Relaxed crystal structures

SrFeAlO4 (P63), relaxed in r2SCAN+U:
{"group": "P6_3", "cell": {"a": 5.227, "c": 8.72}, "sites": [["Sr", "2a", 0, 0, 0.253], ["Fe", "2b", "1/3", "2/3", 0.0537], ["Al", "2b", "1/3", "2/3", 0.4606], ["O", "2b", "1/3", "2/3", 0.263], ["O", "6c", 0.3338, 0.3148, 0.0122]]}

NiFeAlO4 (P4122), relaxed in r2SCAN+U:
{"group": "P4_122", "cell": {"a": 5.816, "c": 8.222}, "sites": [["Ni", "4a", 0, 0.2455, 0], ["Fe", "4b", 0.5, 0.239, 0], ["Al", "4c", 0.2522, 0.2522, 0.375], ["O", "8d", -0.0002, 0.2548, 0.2517], ["O", "8d", 0.5035, 0.2556, 0.2464]]}

KCoFeO4 (P1), relaxed in r2SCAN+U:
{"group": "P1", "cell": {"a": 4.838, "b": 4.907, "c": 10.089, "alpha": 90.71, "beta": 103.47, "gamma": 119.39}, "sites": [["K", "1a", 0, 0, 0], ["K", "1a", 0.1544, 0.5677, 0.73], ["Co", "1a", 0.4357, 0.7216, 0.1809], ["Co", "1a", 0.6911, 0.8502, 0.5491], ["Fe", "1a", 0.2318, 0.1138, 0.3663], ["Fe", "1a", 0.9012, 0.4562, 0.3629], ["O", "1a", 0.0085, 0.1808, 0.4723], ["O", "1a", 0.1325, 0.3845, 0.2571], ["O", "1a", 0.2778, 0.8177, 0.4719], ["O", "1a", 0.3465, 0.6601, 0.005], ["O", "1a", 0.4907, 0.1089, 0.2572], ["O", "1a", 0.6534, 0.4643, 0.4723], ["O", "1a", 0.8315, 0.9019, 0.7248], ["O", "1a", 0.8619, 0.7501, 0.2562]]}

KLaFeO4 (P4/nmm), relaxed in r2SCAN+U:
{"group": "P4/nmm", "origin": 2, "cell": {"a": 3.922, "c": 12.624}, "sites": [["K", "2c", 0.25, 0.25, 0.6001], ["La", "2c", 0.25, 0.25, 0.8886], ["Fe", "2c", 0.25, 0.25, 0.25], ["O", "2c", 0.25, 0.25, 0.3855], ["O", "2c", 0.25, 0.25, 0.0792], ["O", "4f", 0.75, 0.25, 0.2284]]}

LiFeTiO4 (Cm), relaxed in r2SCAN+U:
{"group": "Cm", "cell": {"a": 10.231, "b": 5.936, "c": 10.306, "beta": 109.69}, "sites": [["Fe", "4b", 0.25, 0.248, 0], ["Fe", "2a", 0.4956, 0, -0.0023], ["Fe", "2a", 0.0694, 0, 0.1944], ["Ti", "4b", 0.7545, 0.2466, 0.5106], ["Ti", "2a", 0.7649, 0, 0.2684], ["Ti", "2a", 0.2359, 0, 0.7508], ["Li", "2a", 0.0028, 0, 0.5019], ["Li", "2a", 0.9288, 0, 0.8114], ["Li", "2a", 0.4346, 0, 0.3131], ["Li", "2a", 0.5696, 0, 0.6952], ["O", "2a", 0.3672, 0, 0.1098], ["O", "2a", 0.6332, 0, 0.9003], ["O", "2a", 0.8685, 0, 0.1311], ["O", "4b", 0.129, 0.2653, 0.127], ["O", "2a", 0.1355, 0, 0.8749], ["O", "4b", 0.8642, 0.2764, 0.8766], ["O", "2a", 0.8605, 0, 0.6066], ["O", "2a", 0.1381, 0, 0.3882], ["O", "2a", 0.3576, 0, 0.617], ["O", "4b", 0.6425, 0.2695, 0.6231], ["O", "2a", 0.6449, 0, 0.3841], ["O", "4b", 0.3588, 0.27, 0.377]]}

LiFeTiO4 (Cm), relaxed in r2SCAN+U:
{"group": "Cm", "cell": {"a": 10.22, "b": 5.929, "c": 10.271, "beta": 109.26}, "sites": [["Fe", "4b", 0.252, 0.2461, 0.002], ["Fe", "2a", 0.4966, 0, 0.0023], ["Fe", "2a", 0.0688, 0, 0.1938], ["Ti", "4b", 0.7473, 0.2448, 0.5039], ["Ti", "2a", 0.7668, 0, 0.2713], ["Ti", "2a", 0.2404, 0, 0.7481], ["Li", "2a", -0.0007, 0, 0.5033], ["Li", "2a", 0.754, 0, 0.7566], ["Li", "4b", 0.4996, 0.2501, 0.7518], ["O", "2a", 0.3647, 0, 0.1033], ["O", "2a", 0.6316, 0, 0.8928], ["O", "2a", 0.868, 0, 0.1294], ["O", "4b", 0.1292, 0.2652, 0.1263], ["O", "2a", 0.1342, 0, 0.8714], ["O", "4b", 0.8673, 0.2738, 0.8737], ["O", "2a", 0.8579, 0, 0.6158], ["O", "2a", 0.1336, 0, 0.3902], ["O", "2a", 0.356, 0, 0.6214], ["O", "4b", 0.6412, 0.2674, 0.6311], ["O", "2a", 0.6459, 0, 0.388], ["O", "4b", 0.3551, 0.2746, 0.3834]]}

LiFeTiO4 (P4122), relaxed in r2SCAN+U:
{"group": "P4_122", "cell": {"a": 5.912, "c": 8.266}, "sites": [["Li", "4a", 0, 0.2275, 0], ["Ti", "4b", 0.5, 0.2231, 0], ["Fe", "4c", 0.2564, 0.2564, 0.375], ["O", "8d", -0.0138, 0.2648, 0.2557], ["O", "8d", 0.5136, 0.2644, 0.2355]]}

LiFeTiO4 (P212121), relaxed in r2SCAN+U:
{"group": "P2_12_12_1", "cell": {"a": 8.33, "b": 8.379, "c": 8.34}, "sites": [["Li", "4a", 0.622, 0.6303, 0.6234], ["Li", "4a", 0.2526, 0.2545, 0.2536], ["Fe", "4a", 0.9972, 0.9956, 0.9963], ["Fe", "4a", 0.1244, 0.3666, 0.8824], ["Ti", "4a", 0.8883, 0.112, 0.372], ["Ti", "4a", 0.3696, 0.8951, 0.1215], ["O", "4a", 0.3926, 0.3861, 0.3922], ["O", "4a", 0.8631, 0.8641, 0.8651], ["O", "4a", 0.1104, 0.1241, 0.3908], ["O", "4a", 0.3836, 0.1096, 0.1243], ["O", "4a", 0.1245, 0.393, 0.1152], ["O", "4a", 0.1204, 0.1318, 0.8629], ["O", "4a", 0.8685, 0.1222, 0.1352], ["O", "4a", 0.1367, 0.8638, 0.1211]]}

LiFeTiO4 (Pnma), relaxed in r2SCAN+U:
{"group": "Pnma", "cell": {"a": 8.957, "b": 2.936, "c": 10.797}, "sites": [["Li", "4c", 0.7451, 0.25, 0.609], ["Ti", "4c", 0.4186, 0.25, 0.1098], ["Fe", "4c", 0.4355, 0.25, 0.6106], ["O", "4c", 0.2134, 0.25, 0.1467], ["O", "4c", 0.1161, 0.25, 0.4836], ["O", "4c", 0.5143, 0.25, 0.7902], ["O", "4c", 0.4137, 0.25, 0.4238]]}
